Relaxed structures: P3121 Se(10-10) on P42/mnm SnO2(100)

5 cells of Se(10-10) on 7 of SnO2(100), with [2-423] along [02-1]; the film is strained by +0.5% and −2.2% in the plane and +1.9% along its normal. The learned potential PET-MAD placed the film on the substrate, for up to three pairs of terminations. DFT then relaxed up to 6 Å on each side of the interface, with the rest of the substrate held and the rest of the film rigid, and the same atoms of each slab alone.

The interface (O112Se90Sn56), relaxed in r2SCAN+rVV10:
258
Lattice="3.2048 9.5039 0 -9.6145 4.7519 0 0 0 56" pbc="T T F"
O -3.206 1.725 7.111
O -0.001 1.725 7.111
O -6.411 6.477 7.111
O -3.206 6.477 7.111
O -0.001 6.477 7.111
O -6.411 11.229 7.111
O -3.206 11.229 7.111
Sn -1.604 2.321 8.145
Sn -8.013 7.073 8.145
Sn -4.808 7.073 8.145
Sn -1.603 7.073 8.145
Sn 1.601 7.073 8.145
Sn -4.808 11.825 8.145
Sn -1.603 11.825 8.145
O -6.41 3.425 9.004
O -3.205 3.425 9.004
O 0 3.425 9.004
O -6.41 8.177 9.004
O -3.205 8.177 9.004
O 0 8.177 9.004
O -6.41 12.929 9.004
O -1.604 0.973 9.662
O -8.013 5.725 9.662
O -4.809 5.725 9.662
O -1.604 5.725 9.662
O 1.601 5.725 9.662
O -4.809 10.477 9.662
O -1.604 10.477 9.662
Sn -0.001 0.005 10.547
Sn -6.411 4.757 10.547
Sn -3.206 4.757 10.547
Sn -0.001 4.757 10.547
Sn -6.411 9.509 10.547
Sn -3.206 9.509 10.547
Sn -0.001 9.509 10.547
O -4.809 3.822 11.454
O -1.604 3.822 11.454
O -8.013 8.574 11.454
O -4.809 8.574 11.454
O -1.604 8.574 11.454
O 1.601 8.574 11.454
O -4.809 13.326 11.454
O 0 1.451 12.006
O -6.41 6.203 12.006
O -3.205 6.203 12.006
O 0 6.203 12.006
O -6.41 10.955 12.006
O -3.205 10.955 12.006
O 0 10.955 12.006
Sn -4.807 2.376 12.919
Sn -1.602 2.376 12.919
Sn -8.012 7.128 12.919
Sn -4.807 7.128 12.919
Sn -1.602 7.128 12.919
Sn 1.602 7.128 12.919
Sn -4.807 11.88 12.919
O -6.41 3.3 13.842
O -3.205 3.3 13.842
O 0 3.3 13.842
O -6.41 8.052 13.842
O -3.205 8.052 13.842
O 0 8.052 13.842
O -6.41 12.803 13.842
O -1.602 0.923 14.371
O -8.012 5.676 14.371
O -4.807 5.676 14.371
O -1.602 5.675 14.371
O 1.602 5.676 14.371
O -4.807 10.427 14.371
O -1.602 10.427 14.371
Sn 0 0 15.295
Sn -6.41 4.752 15.295
Sn -3.205 4.752 15.295
Sn 0 4.752 15.295
Sn -6.41 9.504 15.295
Sn -3.205 9.504 15.295
Sn 0 9.504 15.295
O -4.807 3.828 16.218
O -1.602 3.828 16.218
O -8.012 8.58 16.218
O -4.807 8.58 16.218
O -1.602 8.58 16.218
O 1.602 8.58 16.218
O -4.807 13.332 16.218
O 0 1.452 16.747
O -6.41 6.204 16.747
O -3.205 6.204 16.747
O 0 6.204 16.747
O -6.41 10.956 16.747
O -3.205 10.956 16.747
O 0 10.956 16.747
Sn -4.807 2.376 17.671
Sn -1.602 2.376 17.671
Sn -8.012 7.128 17.671
Sn -4.807 7.128 17.671
Sn -1.602 7.128 17.671
Sn 1.602 7.128 17.671
Sn -4.807 11.88 17.671
O -6.41 3.3 18.594
O -3.205 3.3 18.594
O 0 3.3 18.594
O -6.41 8.052 18.594
O -3.205 8.052 18.594
O 0 8.052 18.594
O -6.41 12.803 18.594
O -1.602 0.923 19.123
O -8.012 5.676 19.123
O -4.807 5.676 19.123
O -1.602 5.675 19.123
O 1.602 5.676 19.123
O -4.807 10.427 19.123
O -1.602 10.427 19.123
Sn 0 0 20.046
Sn -6.41 4.752 20.046
Sn -3.205 4.752 20.046
Sn 0 4.752 20.046
Sn -6.41 9.504 20.046
Sn -3.205 9.504 20.046
Sn 0 9.504 20.046
O -4.811 8.577 20.949
O -1.598 8.567 20.945
O -4.807 3.819 20.961
O -1.605 3.821 20.956
O -8.012 8.577 20.951
O 1.602 8.571 20.956
O -4.805 13.316 20.951
O -0.006 1.438 21.525
O -6.413 6.197 21.516
O -3.215 6.191 21.511
O 0.007 6.181 21.523
O -6.413 10.935 21.52
O -3.192 10.927 21.535
O -0.002 10.943 21.527
Sn -4.795 2.39 22.439
Sn -1.613 2.387 22.427
Sn -4.819 7.147 22.416
Sn -1.602 7.127 22.404
Sn 1.605 7.132 22.426
Sn -8.011 7.157 22.417
Sn -4.806 11.868 22.413
O -3.202 8.121 23.242
O -6.415 3.354 23.283
O -3.202 3.378 23.329
O -0.015 3.366 23.277
O -6.41 8.136 23.31
O 0.004 8.113 23.288
O -6.4 12.863 23.281
O -8.011 5.814 23.94
O -1.613 1.068 24.002
O -4.817 5.829 23.979
O -1.614 5.814 23.961
O 1.602 5.825 24.002
O -4.805 10.572 23.997
O -1.581 10.573 24.006
Sn -6.412 4.708 24.768
Sn -0.005 4.715 24.776
Sn -3.19 9.444 24.754
Sn -6.407 14.219 24.776
Sn -3.224 4.74 24.867
Sn 0.012 9.404 24.85
Sn -6.414 9.452 24.896
O -1.623 8.688 25.75
O -4.846 4.02 25.809
O -8.014 4.107 25.813
O -8.066 8.684 25.764
O -4.744 8.726 25.775
O 1.655 8.742 25.805
O -1.591 4.115 25.851
Se -3.458 6.876 27.448
Se -6.444 11.009 27.419
Se -0.362 2.922 27.937
Se 0.827 6.271 28.038
Se 0.007 10.079 28.088
Se -6.657 3.992 28.232
Se -5.667 7.208 28.378
Se -2.305 10.169 28.666
Se -2.466 3.477 28.898
Se -8.819 4.431 29.04
Se -5.616 9.459 29.052
Se -2.328 5.821 29.237
Se 0.742 8.212 29.34
Se -8.763 6.711 29.737
Se -2.372 12.207 29.905
Se -1.854 1.732 31.746
Se 1.404 4.645 31.743
Se -5.056 5.524 31.718
Se -1.81 8.428 31.742
Se -5.062 12.202 31.742
Se -0.815 4.944 32.539
Se -4.02 8.746 32.546
Se -7.239 5.864 32.612
Se 2.358 7.771 32.625
Se -4.025 2.042 32.698
Se -0.79 0.49 33.458
Se -3.994 4.292 33.458
Se -0.79 7.143 33.458
Se -7.199 8.093 33.458
Se -3.994 10.945 33.458
Se -0.224 3.192 35.529
Se -6.633 4.142 35.529
Se -3.428 6.993 35.529
Se -0.224 9.845 35.529
Se -6.633 10.795 35.529
Se -2.395 3.504 36.418
Se -8.805 4.455 36.418
Se 0.81 6.356 36.418
Se -5.6 7.306 36.418
Se -2.395 10.157 36.418
Se -5.597 2.866 37.264
Se -2.392 5.717 37.264
Se -8.802 6.668 37.264
Se 0.813 8.569 37.264
Se -5.597 9.519 37.264
Se -1.826 1.766 39.335
Se 1.379 4.617 39.335
Se -5.031 5.568 39.335
Se -1.826 8.419 39.335
Se -5.031 12.221 39.335
Se -3.998 2.079 40.224
Se -0.793 4.93 40.224
Se -7.202 5.88 40.224
Se 2.412 7.781 40.224
Se -3.998 8.732 40.224
Se -0.79 0.49 41.07
Se -3.994 4.292 41.07
Se -0.79 7.143 41.07
Se -7.199 8.093 41.07
Se -3.994 10.945 41.07
Se -0.224 3.192 43.141
Se -6.633 4.142 43.141
Se -3.428 6.993 43.141
Se -0.224 9.845 43.141
Se -6.633 10.795 43.141
Se -2.395 3.504 44.029
Se -8.805 4.455 44.029
Se 0.81 6.356 44.029
Se -5.6 7.306 44.029
Se -2.395 10.157 44.029
Se -5.61 2.866 44.864
Se -2.405 5.717 44.864
Se -8.814 6.668 44.864
Se 0.8 8.568 44.864
Se -5.61 9.519 44.864
Se -1.984 1.78 47.093
Se 1.221 4.632 47.093
Se -5.189 5.582 47.093
Se -1.984 8.433 47.093
Se -5.189 12.235 47.093
Se -4.163 2.081 47.996
Se -0.958 4.932 47.996
Se -7.368 5.882 47.996
Se 2.247 7.783 47.996
Se -4.163 8.733 47.996
Se -4.195 4.28 48.807
Se -0.99 7.131 48.807
Se -7.4 8.081 48.807
Se 2.215 9.982 48.807
Se -4.195 10.933 48.807

The strained slab of P3121 Se(10-10) alone (Se90), relaxed in r2SCAN+rVV10:
90
Lattice="3.2048 9.5039 0 -9.6145 4.7519 0 0 0 34.56" pbc="T T F"
Se -0.052 3.228 6.82
Se -6.461 4.178 6.821
Se -3.256 7.029 6.82
Se -0.052 9.879 6.821
Se -6.462 10.831 6.82
Se -2.243 3.563 7.644
Se -8.652 4.513 7.644
Se 0.961 6.413 7.644
Se -5.448 7.364 7.643
Se -2.243 10.215 7.644
Se -5.444 2.92 8.545
Se -2.239 5.773 8.545
Se -8.649 6.723 8.544
Se 0.965 8.623 8.545
Se -5.444 9.574 8.544
Se -1.804 1.825 10.699
Se 1.401 4.676 10.699
Se -5.009 5.627 10.699
Se -1.803 8.478 10.699
Se -5.009 12.28 10.699
Se -4.008 2.128 11.563
Se -0.803 4.98 11.562
Se -7.213 5.93 11.563
Se 2.401 7.831 11.563
Se -4.008 8.781 11.563
Se -0.776 0.551 12.423
Se -3.981 4.353 12.423
Se -0.776 7.204 12.423
Se -7.185 8.154 12.423
Se -3.981 11.005 12.423
Se -0.21 3.253 14.494
Se -6.619 4.203 14.494
Se -3.415 7.054 14.494
Se -0.21 9.905 14.494
Se -6.619 10.856 14.494
Se -2.381 3.565 15.382
Se -8.791 4.516 15.382
Se 0.824 6.416 15.382
Se -5.586 7.367 15.382
Se -2.381 10.218 15.382
Se -5.583 2.927 16.229
Se -2.378 5.778 16.229
Se -8.788 6.729 16.229
Se 0.827 8.629 16.229
Se -5.583 9.58 16.229
Se -1.812 1.827 18.3
Se 1.393 4.678 18.3
Se -5.017 5.629 18.3
Se -1.812 8.48 18.3
Se -5.017 12.281 18.3
Se -3.984 2.139 19.188
Se -0.779 4.991 19.188
Se -7.189 5.941 19.188
Se 2.426 7.842 19.188
Se -3.984 8.792 19.188
Se -0.776 0.551 20.035
Se -3.981 4.353 20.035
Se -0.776 7.204 20.035
Se -7.185 8.154 20.035
Se -3.981 11.005 20.035
Se -0.21 3.253 22.106
Se -6.619 4.203 22.106
Se -3.415 7.054 22.106
Se -0.21 9.905 22.106
Se -6.619 10.856 22.106
Se -2.381 3.565 22.994
Se -8.791 4.516 22.994
Se 0.824 6.416 22.994
Se -5.586 7.367 22.994
Se -2.381 10.218 22.994
Se -5.596 2.927 23.829
Se -2.391 5.778 23.829
Se -8.8 6.728 23.829
Se 0.814 8.629 23.829
Se -5.596 9.579 23.829
Se -1.97 1.841 26.058
Se 1.235 4.692 26.058
Se -5.175 5.643 26.058
Se -1.97 8.494 26.058
Se -5.175 12.295 26.058
Se -4.149 2.141 26.961
Se -0.944 4.993 26.961
Se -7.354 5.943 26.961
Se 2.261 7.844 26.961
Se -4.149 8.794 26.961
Se -0.976 0.539 27.772
Se -4.181 4.34 27.772
Se -0.976 7.192 27.772
Se -7.386 8.142 27.772
Se -4.181 10.993 27.772
